Relaxed structures from a DFT study of Ir on Rh's site at the 1/2⟨110⟩ edge dislocation in Rh (Fm-3m)

They can include metastable forms and reference structures, such as a clean host or a free molecule. Learned potentials proposed many of the starting structures, and made any amorphous part.

The defect in the dipole's cell (IrRh743), relaxed in PBEsol with the first 500 atoms held:
744
Lattice="41.6992 0 0 0.0692 26.1953 2.3156 0 0 9.2623" pbc="T T T"
Rh 16.78 1.034 0.742
Rh 36.153 1.019 0.745
Rh 14 1.176 0.719
Rh 38.925 1.153 0.724
Rh 0.006 1.285 0.7
Rh 11.214 1.309 0.691
Rh 2.791 1.379 0.671
Rh 5.601 1.407 0.656
Rh 8.422 1.389 0.664
Rh 30.493 7.317 0.715
Rh 33.156 7.396 0.716
Rh 35.806 7.503 0.72
Rh 38.43 7.634 0.739
Rh 25.084 0.738 0.801
Rh 27.861 0.737 0.801
Rh 22.314 0.795 0.788
Rh 30.628 0.792 0.788
Rh 19.55 0.901 0.766
Rh 33.389 0.894 0.767
Rh 14.578 7.658 0.751
Rh 12.017 7.824 0.811
Rh 41.007 7.792 0.788
Rh 1.848 7.905 0.868
Rh 4.384 7.889 0.949
Rh 9.481 7.899 0.9
Rh 6.939 7.875 0.963
Rh 7.033 3.547 1.344
Rh 12.718 3.399 1.441
Rh 1.308 3.503 1.411
Rh 9.903 3.521 1.391
Rh 4.162 3.551 1.354
Rh 23.738 2.932 1.529
Rh 26.478 2.904 1.532
Rh 29.216 2.93 1.529
Rh 20.998 3.008 1.517
Rh 31.953 3.004 1.519
Rh 18.252 3.119 1.499
Rh 34.696 3.109 1.502
Rh 37.447 3.234 1.481
Rh 15.493 3.253 1.474
Rh 40.213 3.371 1.452
Rh 31.776 9.541 1.483
Rh 34.407 9.638 1.492
Rh 37.022 9.764 1.509
Rh 13.395 9.936 1.548
Rh 39.62 9.91 1.537
Rh 34.248 16.243 1.51
Rh 36.844 16.389 1.54
Rh 0.509 10.043 1.577
Rh 3.093 10.103 1.615
Rh 5.663 10.103 1.632
Rh 8.229 10.099 1.623
Rh 10.809 10.058 1.59
Rh 39.457 16.518 1.558
Rh 0.388 16.619 1.567
Rh 10.941 16.633 1.568
Rh 3.026 16.684 1.574
Rh 5.665 16.708 1.577
Rh 8.304 16.691 1.575
Rh 5.607 5.671 1.94
Rh 2.731 5.662 2.002
Rh 8.459 5.662 1.965
Rh 11.401 5.601 2.108
Rh 16.992 5.339 2.244
Rh 35.967 5.327 2.25
Rh 14.24 5.472 2.208
Rh 38.702 5.452 2.223
Rh 41.498 5.583 2.156
Rh 7.062 25.436 2.25
Rh 22.426 5.138 2.272
Rh 25.132 5.09 2.277
Rh 27.836 5.09 2.277
Rh 30.541 5.136 2.273
Rh 19.714 5.225 2.262
Rh 33.25 5.219 2.264
Rh 33.052 11.78 2.257
Rh 35.662 11.901 2.276
Rh 38.263 12.043 2.299
Rh 12.157 12.201 2.336
Rh 40.862 12.181 2.328
Rh 35.438 18.519 2.309
Rh 38.056 18.652 2.33
Rh 1.667 18.846 2.336
Rh 40.704 18.763 2.335
Rh 4.334 18.893 2.336
Rh 7.002 18.897 2.336
Rh 9.669 18.858 2.336
Rh 34.92 25 2.33
Rh 37.693 25.135 2.309
Rh 15.367 25.154 2.306
Rh 12.598 25.284 2.283
Rh 40.458 25.262 2.287
Rh 1.52 25.368 2.266
Rh 4.286 25.429 2.251
Rh 9.834 25.385 2.261
Rh 1.765 12.274 2.36
Rh 4.365 12.309 2.383
Rh 6.959 12.308 2.386
Rh 9.555 12.281 2.368
Rh 29.353 24.784 2.384
Rh 32.139 24.871 2.355
Rh 15.391 1.105 3.046
Rh 37.538 1.086 3.05
Rh 12.607 1.247 3.021
Rh 40.314 1.221 3.028
Rh 1.398 1.339 3
Rh 4.191 1.401 2.976
Rh 7.014 1.404 2.972
Rh 9.82 1.358 2.991
Rh 29.16 7.291 3.031
Rh 31.826 7.352 3.031
Rh 34.484 7.447 3.033
Rh 15.878 7.583 3.05
Rh 37.122 7.566 3.042
Rh 34.305 14.039 3.05
Rh 26.473 0.73 3.118
Rh 20.932 0.843 3.093
Rh 23.698 0.76 3.112
Rh 29.246 0.758 3.112
Rh 32.009 0.839 3.093
Rh 18.166 0.966 3.069
Rh 34.77 0.955 3.071
Rh 13.291 7.742 3.093
Rh 39.725 7.71 3.074
Rh 0.58 7.864 3.14
Rh 36.904 14.182 3.078
Rh 39.507 14.319 3.099
Rh 0.423 14.427 3.116
Rh 10.9 14.44 3.12
Rh 3.044 14.491 3.131
Rh 5.663 14.512 3.139
Rh 8.281 14.496 3.134
Rh 36.52 20.767 3.131
Rh 39.245 20.887 3.111
Rh 0.26 20.987 3.099
Rh 11.084 21.003 3.098
Rh 2.967 21.057 3.092
Rh 5.671 21.086 3.089
Rh 8.376 21.067 3.091
Rh 3.115 7.908 3.229
Rh 10.748 7.88 3.169
Rh 33.753 20.635 3.176
Rh 5.66 7.875 3.282
Rh 8.213 7.888 3.255
Rh 2.727 3.541 3.696
Rh 5.598 3.55 3.658
Rh 8.47 3.543 3.677
Rh 11.318 3.47 3.736
Rh 25.108 2.911 3.847
Rh 27.847 2.91 3.847
Rh 22.369 2.965 3.84
Rh 30.584 2.962 3.841
Rh 19.627 3.06 3.824
Rh 33.324 3.054 3.827
Rh 16.875 3.184 3.803
Rh 36.07 3.17 3.808
Rh 14.108 3.325 3.774
Rh 38.828 3.302 3.783
Rh 41.604 3.441 3.75
Rh 33.093 9.586 3.803
Rh 35.717 9.698 3.815
Rh 38.323 9.835 3.837
Rh 35.545 16.317 3.842
Rh 1.567 23.199 3.843
Rh 9.782 23.215 3.841
Rh 4.304 23.256 3.836
Rh 7.043 23.263 3.835
Rh 12.102 10.006 3.884
Rh 40.914 9.983 3.872
Rh 1.802 10.084 3.913
Rh 4.38 10.106 3.942
Rh 6.945 10.101 3.946
Rh 9.517 10.087 3.924
Rh 38.149 16.457 3.866
Rh 40.77 16.573 3.879
Rh 1.706 16.656 3.886
Rh 4.346 16.701 3.892
Rh 6.985 16.704 3.892
Rh 9.623 16.667 3.887
Rh 32.239 22.713 3.938
Rh 35.018 22.852 3.903
Rh 37.778 22.985 3.877
Rh 12.524 23.124 3.856
Rh 40.526 23.104 3.858
Rh 9.921 5.642 4.338
Rh 4.181 5.672 4.271
Rh 7.027 5.668 4.258
Rh 1.252 5.631 4.398
Rh 15.623 5.404 4.545
Rh 12.839 5.542 4.488
Rh 40.089 5.519 4.515
Rh 23.779 5.109 4.591
Rh 26.484 5.084 4.593
Rh 29.188 5.107 4.591
Rh 21.071 5.178 4.583
Rh 31.895 5.173 4.585
Rh 18.355 5.279 4.57
Rh 34.607 5.27 4.573
Rh 37.33 5.388 4.554
Rh 34.359 11.836 4.581
Rh 36.964 11.971 4.602
Rh 39.562 12.115 4.629
Rh 34.145 18.441 4.602
Rh 36.742 18.589 4.638
Rh 39.378 18.711 4.65
Rh 16.755 25.083 4.633
Rh 36.308 25.068 4.635
Rh 13.981 25.221 4.61
Rh 39.076 25.2 4.614
Rh 0.14 25.319 4.592
Rh 11.216 25.34 4.587
Rh 2.901 25.405 4.573
Rh 5.673 25.44 4.565
Rh 8.449 25.417 4.569
Rh 0.464 12.235 4.659
Rh 10.856 12.248 4.668
Rh 3.066 12.298 4.689
Rh 5.662 12.311 4.703
Rh 8.256 12.3 4.695
Rh 0.334 18.808 4.651
Rh 11.001 18.823 4.651
Rh 3 18.874 4.652
Rh 5.669 18.9 4.652
Rh 8.336 18.883 4.652
Rh 30.748 24.82 4.686
Rh 33.53 24.933 4.658
Rh 0.006 1.285 5.331
Rh 11.214 1.309 5.322
Rh 2.791 1.379 5.302
Rh 5.601 1.407 5.287
Rh 8.422 1.389 5.295
Rh 30.493 7.317 5.347
Rh 33.156 7.396 5.347
Rh 25.084 0.738 5.432
Rh 27.861 0.737 5.432
Rh 22.314 0.795 5.419
Rh 30.628 0.792 5.419
Rh 19.55 0.901 5.397
Rh 33.389 0.894 5.398
Rh 16.78 1.034 5.373
Rh 36.153 1.019 5.376
Rh 14 1.176 5.35
Rh 38.925 1.153 5.355
Rh 35.806 7.503 5.351
Rh 38.43 7.634 5.37
Rh 14.578 7.658 5.382
Rh 12.017 7.824 5.443
Rh 41.007 7.792 5.419
Rh 35.604 14.11 5.38
Rh 38.204 14.253 5.405
Rh 40.813 14.378 5.423
Rh 1.733 14.465 5.44
Rh 9.59 14.474 5.443
Rh 37.885 20.829 5.435
Rh 40.603 20.94 5.42
Rh 1.614 21.026 5.41
Rh 9.729 21.04 5.409
Rh 12.44 20.958 5.419
Rh 4.32 21.077 5.406
Rh 7.023 21.083 5.405
Rh 1.848 7.905 5.5
Rh 9.481 7.899 5.531
Rh 4.354 14.506 5.452
Rh 6.972 14.509 5.454
Rh 35.145 20.702 5.464
Rh 4.384 7.889 5.58
Rh 6.939 7.875 5.594
Rh 1.308 3.503 6.042
Rh 7.033 3.547 5.975
Rh 9.903 3.521 6.022
Rh 4.162 3.551 5.985
Rh 20.998 3.008 6.148
Rh 18.252 3.119 6.13
Rh 34.696 3.109 6.133
Rh 37.447 3.234 6.112
Rh 15.493 3.252 6.105
Rh 12.718 3.399 6.072
Rh 40.213 3.371 6.083
Rh 31.776 9.541 6.114
Rh 34.407 9.638 6.123
Rh 37.022 9.764 6.14
Rh 34.248 16.243 6.141
Rh 5.673 23.266 6.15
Rh 23.738 2.932 6.16
Rh 26.478 2.904 6.163
Rh 29.216 2.93 6.161
Rh 31.953 3.004 6.15
Rh 13.395 9.936 6.179
Rh 39.62 9.91 6.169
Rh 0.509 10.043 6.208
Rh 3.093 10.103 6.246
Rh 10.809 10.058 6.221
Rh 36.844 16.389 6.171
Rh 39.457 16.518 6.189
Rh 0.388 16.619 6.198
Rh 10.941 16.633 6.199
Rh 3.026 16.684 6.205
Rh 5.665 16.708 6.208
Rh 8.304 16.691 6.206
Rh 33.633 22.782 6.235
Rh 36.4 22.92 6.205
Rh 39.153 23.047 6.183
Rh 13.897 23.066 6.181
Rh 0.198 23.155 6.166
Rh 2.935 23.233 6.154
Rh 8.413 23.245 6.153
Rh 11.152 23.174 6.163
Rh 5.663 10.103 6.263
Rh 8.229 10.099 6.254
Rh 2.731 5.662 6.633
Rh 5.607 5.671 6.571
Rh 8.459 5.662 6.597
Rh 11.401 5.601 6.739
Rh 14.24 5.472 6.839
Rh 41.498 5.583 6.787
Rh 22.426 5.138 6.903
Rh 25.132 5.09 6.908
Rh 27.836 5.09 6.908
Rh 30.541 5.136 6.904
Rh 19.714 5.225 6.893
Rh 33.25 5.219 6.895
Rh 16.992 5.339 6.875
Rh 35.967 5.327 6.881
Rh 38.702 5.452 6.854
Rh 33.052 11.78 6.888
Rh 35.662 11.901 6.907
Rh 38.263 12.043 6.93
Rh 35.438 18.519 6.94
Rh 37.693 25.135 6.94
Rh 15.367 25.154 6.937
Rh 12.598 25.284 6.914
Rh 40.458 25.262 6.919
Rh 1.52 25.368 6.897
Rh 4.286 25.429 6.883
Rh 7.062 25.436 6.881
Rh 9.834 25.385 6.892
Rh 12.157 12.201 6.967
Rh 40.862 12.181 6.959
Rh 1.765 12.274 6.991
Rh 4.365 12.309 7.014
Rh 6.959 12.308 7.017
Rh 9.555 12.281 6.999
Rh 38.056 18.652 6.961
Rh 1.667 18.846 6.967
Rh 40.704 18.763 6.967
Rh 4.334 18.893 6.967
Rh 7.002 18.897 6.967
Rh 9.669 18.858 6.967
Rh 29.353 24.784 7.015
Rh 32.139 24.871 6.986
Rh 34.92 25 6.961
Rh 1.398 1.339 7.631
Rh 4.191 1.401 7.607
Rh 7.014 1.404 7.603
Rh 9.82 1.358 7.622
Rh 26.473 0.73 7.749
Rh 20.932 0.843 7.724
Rh 23.698 0.76 7.743
Rh 29.246 0.758 7.742
Rh 32.009 0.839 7.724
Rh 18.166 0.966 7.7
Rh 34.77 0.955 7.702
Rh 15.391 1.105 7.677
Rh 37.538 1.086 7.681
Rh 12.607 1.247 7.652
Rh 40.314 1.221 7.659
Rh 29.16 7.291 7.662
Rh 31.826 7.352 7.662
Rh 34.484 7.447 7.663
Rh 15.878 7.583 7.681
Rh 37.122 7.566 7.673
Rh 13.291 7.742 7.723
Rh 39.725 7.71 7.705
Rh 34.305 14.039 7.682
Rh 36.904 14.182 7.709
Rh 39.507 14.319 7.73
Rh 0.423 14.427 7.747
Rh 39.245 20.887 7.742
Rh 0.26 20.987 7.73
Rh 11.084 21.003 7.729
Rh 2.967 21.057 7.723
Rh 5.671 21.086 7.721
Rh 8.376 21.067 7.722
Rh 0.58 7.864 7.771
Rh 10.748 7.88 7.8
Rh 10.9 14.44 7.751
Rh 3.044 14.491 7.762
Rh 5.663 14.512 7.77
Rh 8.281 14.496 7.765
Rh 33.753 20.635 7.808
Rh 36.52 20.767 7.763
Rh 3.115 7.909 7.86
Rh 5.66 7.875 7.913
Rh 8.213 7.888 7.885
Rh 2.727 3.541 8.327
Rh 5.598 3.55 8.288
Rh 8.47 3.543 8.308
Rh 16.874 3.183 8.434
Rh 36.07 3.17 8.439
Rh 14.108 3.325 8.405
Rh 38.828 3.302 8.414
Rh 41.604 3.441 8.381
Rh 11.318 3.469 8.366
Rh 33.093 9.586 8.434
Rh 35.717 9.698 8.446
Rh 25.108 2.911 8.478
Rh 27.847 2.91 8.478
Rh 22.369 2.965 8.471
Rh 30.584 2.962 8.472
Rh 19.627 3.06 8.455
Rh 33.324 3.054 8.457
Rh 38.323 9.835 8.468
Rh 12.102 10.006 8.515
Rh 40.914 9.983 8.503
Rh 1.802 10.084 8.544
Rh 35.545 16.317 8.473
Rh 38.149 16.457 8.497
Rh 40.77 16.573 8.51
Rh 1.706 16.656 8.517
Rh 4.346 16.701 8.523
Rh 6.985 16.704 8.523
Rh 9.623 16.667 8.518
Rh 35.018 22.852 8.534
Rh 37.778 22.985 8.508
Rh 12.524 23.124 8.487
Rh 40.526 23.104 8.489
Rh 1.567 23.199 8.474
Rh 9.782 23.215 8.472
Rh 4.304 23.256 8.467
Rh 7.043 23.263 8.466
Rh 4.38 10.106 8.573
Rh 6.945 10.101 8.577
Rh 9.517 10.087 8.555
Rh 32.239 22.713 8.569
Rh 4.181 5.672 8.902
Rh 7.027 5.668 8.889
Rh 1.251 5.631 9.029
Rh 9.921 5.642 8.969
Rh 12.839 5.542 9.119
Rh 40.089 5.519 9.145
Rh 23.779 5.109 9.221
Rh 26.484 5.084 9.224
Rh 29.188 5.107 9.222
Rh 21.071 5.178 9.214
Rh 31.895 5.173 9.216
Rh 18.355 5.279 9.201
Rh 34.607 5.27 9.204
Rh 15.623 5.404 9.176
Rh 37.33 5.388 9.185
Rh 34.359 11.836 9.212
Rh 36.964 11.971 9.233
Rh 34.145 18.441 9.233
Rh 13.981 25.221 9.241
Rh 39.076 25.2 9.245
Rh 0.14 25.319 9.223
Rh 11.216 25.34 9.218
Rh 2.901 25.405 9.204
Rh 5.673 25.44 9.196
Rh 8.449 25.417 9.2
Rh 39.562 12.115 9.259
Rh 0.464 12.235 9.29
Rh 10.856 12.248 9.299
Rh 3.066 12.298 9.32
Rh 5.662 12.311 9.334
Rh 8.256 12.3 9.326
Rh 36.742 18.589 9.269
Rh 39.378 18.711 9.28
Rh 0.334 18.808 9.282
Rh 11.001 18.823 9.282
Rh 3 18.874 9.282
Rh 5.669 18.9 9.283
Rh 8.336 18.883 9.282
Rh 30.748 24.82 9.317
Rh 33.53 24.933 9.288
Rh 16.755 25.083 9.264
Rh 36.308 25.068 9.266
Rh 35.604 14.11 10.011
Rh 38.204 14.253 10.035
Rh 1.614 21.026 10.041
Rh 9.729 21.04 10.04
Rh 12.44 20.958 10.05
Rh 4.32 21.078 10.036
Rh 7.023 21.083 10.036
Rh 40.813 14.378 10.054
Rh 1.733 14.465 10.071
Rh 4.354 14.506 10.083
Rh 6.972 14.509 10.085
Rh 9.59 14.474 10.074
Rh 35.145 20.702 10.095
Rh 37.885 20.829 10.066
Rh 40.603 20.94 10.051
Rh 36.4 22.92 10.836
Rh 39.153 23.047 10.813
Rh 13.897 23.066 10.812
Rh 0.198 23.155 10.796
Rh 2.935 23.233 10.785
Rh 8.413 23.245 10.784
Rh 11.152 23.174 10.794
Rh 5.673 23.266 10.781
Rh 33.633 22.782 10.866
Rh 22.491 7.32 0.716
Rh 25.158 7.275 0.715
Rh 27.826 7.274 0.715
Rh 19.832 7.403 0.718
Rh 17.189 7.516 0.725
Rh 23.944 16.074 1.43
Rh 26.513 16.067 1.42
Rh 29.08 16.065 1.434
Rh 21.224 9.548 1.485
Rh 23.86 9.484 1.478
Rh 26.499 9.462 1.475
Rh 29.138 9.481 1.477
Rh 18.597 9.649 1.496
Rh 15.987 9.783 1.515
Rh 21.362 16.124 1.465
Rh 31.662 16.115 1.47
Rh 18.775 16.253 1.507
Rh 16.181 16.405 1.539
Rh 13.569 16.536 1.557
Rh 25.238 18.292 2.096
Rh 27.792 18.284 2.098
Rh 22.576 11.702 2.242
Rh 25.195 11.663 2.23
Rh 27.813 11.661 2.23
Rh 30.433 11.698 2.241
Rh 22.696 18.276 2.169
Rh 30.33 18.261 2.172
Rh 19.959 11.788 2.258
Rh 17.351 11.916 2.278
Rh 14.754 12.065 2.305
Rh 20.158 18.365 2.25
Rh 32.867 18.359 2.256
Rh 17.592 18.531 2.305
Rh 14.976 18.67 2.328
Rh 12.33 18.78 2.334
Rh 18.146 25.012 2.329
Rh 23.722 24.787 2.385
Rh 26.539 24.763 2.396
Rh 20.931 24.877 2.356
Rh 23.824 7.292 3.031
Rh 26.492 7.269 3.031
Rh 21.16 7.357 3.032
Rh 18.507 7.456 3.035
Rh 21.312 13.932 3.018
Rh 23.914 13.874 2.99
Rh 26.508 13.859 2.98
Rh 29.103 13.868 2.991
Rh 31.705 13.924 3.019
Rh 18.713 14.05 3.051
Rh 16.117 14.2 3.079
Rh 13.514 14.338 3.101
Rh 16.527 20.783 3.133
Rh 13.799 20.906 3.11
Rh 19.302 20.645 3.184
Rh 22.201 20.539 3.324
Rh 30.873 20.53 3.306
Rh 25.109 20.502 3.422
Rh 27.956 20.498 3.418
Rh 25.23 16.069 3.739
Rh 27.794 16.064 3.739
Rh 22.541 9.509 3.797
Rh 25.179 9.468 3.791
Rh 27.818 9.466 3.791
Rh 30.458 9.506 3.795
Rh 19.909 9.594 3.805
Rh 17.29 9.713 3.819
Rh 14.689 9.858 3.846
Rh 22.655 16.087 3.763
Rh 30.37 16.079 3.766
Rh 20.068 16.18 3.803
Rh 32.955 16.172 3.806
Rh 17.48 16.331 3.84
Rh 14.877 16.474 3.865
Rh 12.256 16.589 3.879
Rh 20.824 22.718 3.941
Rh 18.038 22.864 3.904
Rh 15.274 23.004 3.876
Rh 23.664 22.631 4
Rh 26.537 22.621 4.025
Rh 29.409 22.625 3.994
Rh 23.964 18.274 4.438
Rh 26.515 18.296 4.402
Rh 29.063 18.265 4.445
Rh 26.504 11.657 4.544
Rh 21.429 18.301 4.525
Rh 31.596 18.293 4.532
Rh 21.266 11.74 4.565
Rh 23.886 11.678 4.55
Rh 29.122 11.674 4.55
Rh 31.743 11.733 4.565
Rh 18.653 11.847 4.583
Rh 16.052 11.989 4.606
Rh 13.456 12.138 4.636
Rh 18.882 18.449 4.597
Rh 16.289 18.604 4.635
Rh 13.656 18.728 4.648
Rh 22.325 24.824 4.687
Rh 25.127 24.769 4.709
Rh 27.951 24.767 4.708
Rh 19.538 24.941 4.658
Rh 22.491 7.32 5.347
Rh 25.158 7.275 5.346
Rh 27.826 7.275 5.346
Rh 19.832 7.402 5.348
Rh 22.614 13.893 5.314
Rh 25.212 13.862 5.297
Rh 27.805 13.86 5.298
Rh 30.404 13.889 5.319
Rh 20.012 13.983 5.35
Rh 17.189 7.517 5.356
Rh 33.006 13.975 5.35
Rh 17.415 14.124 5.381
Rh 14.817 14.272 5.406
Rh 12.208 14.394 5.426
Rh 15.16 20.847 5.436
Rh 32.337 20.574 5.541
Rh 17.906 20.715 5.468
Rh 20.727 20.583 5.555
Rh 23.675 20.51 5.707
Rh 26.532 20.501 5.744
Rh 29.398 20.504 5.697
Rh 21.224 9.547 6.116
Rh 23.86 9.484 6.109
Rh 26.499 9.46 6.105
Rh 29.138 9.481 6.108
Rh 18.596 9.647 6.126
Rh 15.987 9.783 6.147
Rh 21.361 16.122 6.1
Rh 23.943 16.071 6.065
Rh 26.512 16.068 6.053
Rh 29.08 16.065 6.065
Rh 31.662 16.115 6.101
Rh 18.774 16.253 6.139
Rh 16.18 16.405 6.17
Rh 13.569 16.536 6.188
Rh 19.427 22.79 6.237
Rh 16.654 22.936 6.205
Rh 25.102 22.625 6.335
Rh 27.973 22.619 6.333
Rh 22.235 22.659 6.284
Rh 30.833 22.655 6.278
Rh 25.238 18.299 6.722
Rh 27.792 18.284 6.729
Rh 22.694 18.268 6.8
Rh 30.33 18.261 6.803
Rh 22.576 11.704 6.872
Rh 25.196 11.661 6.861
Rh 27.813 11.661 6.861
Rh 30.433 11.697 6.872
Rh 19.958 11.786 6.889
Rh 17.351 11.915 6.909
Rh 14.754 12.064 6.936
Rh 20.156 18.37 6.878
Rh 32.867 18.36 6.887
Rh 17.591 18.531 6.937
Rh 14.976 18.67 6.959
Rh 12.33 18.78 6.965
Rh 23.721 24.787 7.016
Rh 26.54 24.764 7.027
Rh 20.931 24.876 6.988
Rh 18.145 25.012 6.96
Rh 21.312 13.935 7.649
Rh 23.913 13.877 7.622
Rh 26.509 13.857 7.611
Rh 29.104 13.868 7.622
Rh 23.824 7.293 7.662
Rh 26.492 7.269 7.662
Rh 21.16 7.357 7.663
Rh 18.507 7.456 7.667
Rh 31.705 13.924 7.65
Rh 18.712 14.048 7.681
Rh 16.117 14.2 7.71
Rh 13.514 14.338 7.732
Rh 13.798 20.906 7.742
Rh 19.303 20.646 7.816
Rh 16.527 20.784 7.764
Rh 30.873 20.53 7.937
Rh 22.199 20.538 7.953
Rh 27.955 20.498 8.049
Rh 25.108 20.502 8.055
Rh 22.541 9.511 8.428
Rh 25.179 9.468 8.422
Rh 27.818 9.466 8.422
Rh 30.458 9.506 8.427
Rh 19.909 9.594 8.436
Ir 22.655 16.09 8.395
Rh 25.232 16.068 8.37
Rh 27.798 16.064 8.371
Rh 30.372 16.079 8.397
Rh 20.067 16.179 8.434
Rh 32.955 16.172 8.437
Rh 17.29 9.713 8.451
Rh 14.689 9.858 8.477
Rh 17.477 16.331 8.472
Rh 14.875 16.474 8.496
Rh 12.257 16.589 8.51
Rh 18.038 22.864 8.535
Rh 15.274 23.004 8.507
Rh 23.663 22.63 8.63
Rh 29.409 22.625 8.625
Rh 20.824 22.718 8.573
Rh 26.537 22.621 8.657
Rh 26.516 18.296 9.032
Rh 23.97 18.272 9.073
Rh 29.064 18.265 9.076
Rh 21.267 11.741 9.196
Rh 23.886 11.678 9.181
Rh 26.504 11.657 9.174
Rh 29.123 11.674 9.181
Rh 31.743 11.733 9.196
Rh 18.653 11.847 9.214
Rh 16.051 11.989 9.237
Rh 21.426 18.3 9.155
Rh 31.597 18.294 9.164
Rh 18.881 18.45 9.229
Rh 13.456 12.138 9.267
Rh 16.288 18.605 9.266
Rh 13.655 18.729 9.279
Rh 22.325 24.824 9.319
Rh 25.126 24.768 9.34
Rh 27.951 24.766 9.339
Rh 19.538 24.941 9.289
Rh 22.614 13.901 9.946
Rh 25.215 13.858 9.932
Rh 27.806 13.86 9.929
Rh 30.404 13.889 9.951
Rh 20.009 13.981 9.984
Rh 33.006 13.975 9.982
Rh 17.414 14.125 10.012
Rh 14.817 14.272 10.038
Rh 12.208 14.394 10.057
Rh 17.906 20.716 10.099
Rh 15.16 20.847 10.067
Rh 20.729 20.586 10.19
Rh 32.337 20.574 10.173
Rh 23.669 20.51 10.337
Rh 29.398 20.504 10.328
Rh 26.532 20.5 10.375
Rh 16.654 22.936 10.836
Rh 22.235 22.661 10.916
Rh 30.833 22.655 10.91
Rh 19.426 22.791 10.868
Rh 25.1 22.622 10.966
Rh 27.973 22.619 10.964
